Relaxed point defects in ZrTa3C4 (Pm-3m)

Each is one defect in a periodic cell, named by the atoms that it adds and removes. Nearby atoms may have rearranged, and its site needn't be the most stable one. Unless it was free, the lattice is the bulk crystal's, which may come from another functional.

One C vacancy (C35Ta27Zr9), relaxed in r2SCAN:
71
Lattice="0 -4.5165 -9.0331 -9.0331 0 4.5165 -4.5165 9.0331 0" pbc="T T T"
C -4.509 -4.514 -6.776
Ta -4.468 -2.268 -6.762
C -2.246 -2.244 -6.779
Ta -6.791 0.015 -6.761
C -4.512 0.008 -6.775
Ta -2.245 0.049 -6.765
C -6.77 2.254 -6.779
Ta -4.531 2.272 -6.759
Ta -6.766 4.496 -6.768
C -4.51 4.521 -6.775
Ta -6.78 -2.262 -4.625
Ta -11.282 2.271 -4.565
C -9.029 -2.258 -4.51
C -4.518 -2.26 -4.509
Ta -2.258 -2.258 -4.517
Zr -9.024 -0.012 -4.499
C -6.775 -0.007 -4.512
Zr -4.529 -0.017 -4.508
C -2.259 0.008 -4.519
Ta -6.781 2.25 -4.537
C -9.036 2.257 -4.524
C -4.517 2.258 -4.517
Zr -13.532 4.525 -4.504
C -11.29 4.524 -4.515
Zr -9.046 4.529 -4.504
C -6.774 4.509 -4.514
Zr -4.504 4.534 -4.525
Ta -9.141 -2.264 -2.255
C -9.026 -0.002 -2.257
C -4.523 -0.004 -2.258
Ta -2.267 0.02 -2.265
Ta -6.778 0.108 -2.264
Ta -4.502 2.245 -2.275
C -11.296 2.27 -2.272
Ta -9.033 2.258 -2.258
C -2.263 2.263 -2.254
Ta -11.288 4.408 -2.253
C -9.04 4.518 -2.26
Ta -6.788 4.468 -2.268
C -4.521 4.509 -2.258
Ta -8.925 6.78 -2.262
C -6.787 6.761 -2.254
Ta -4.565 6.785 -2.271
C -6.77 2.246 -2.244
C -9.031 -2.257 -0.007
Zr -9.02 -0.013 -0.013
C -6.776 -0.007 -0.002
Zr -4.534 -0.009 -0.012
C -2.258 0 0
Ta -6.785 2.245 0.049
Ta -2.245 2.242 -0.015
Ta -11.285 2.267 0.02
C -9.03 2.259 0.008
C -4.509 2.259 0.005
C -11.291 4.523 -0.004
Zr -9.042 4.529 -0.017
C -6.774 4.512 0.008
Zr -4.517 4.517 0
C -9.037 6.775 -0.007
Ta -6.788 6.791 0.015
C -4.524 6.774 -0.005
Ta -11.286 6.778 0.108
Ta -11.275 4.502 2.245
C -11.305 6.77 2.246
Ta -9.013 6.781 2.25
C -9.041 -0.003 2.259
Ta -6.775 0 2.258
Ta -9.053 2.252 2.267
C -6.761 2.263 2.27
C -9.033 4.517 2.258
C -11.292 4.521 4.509
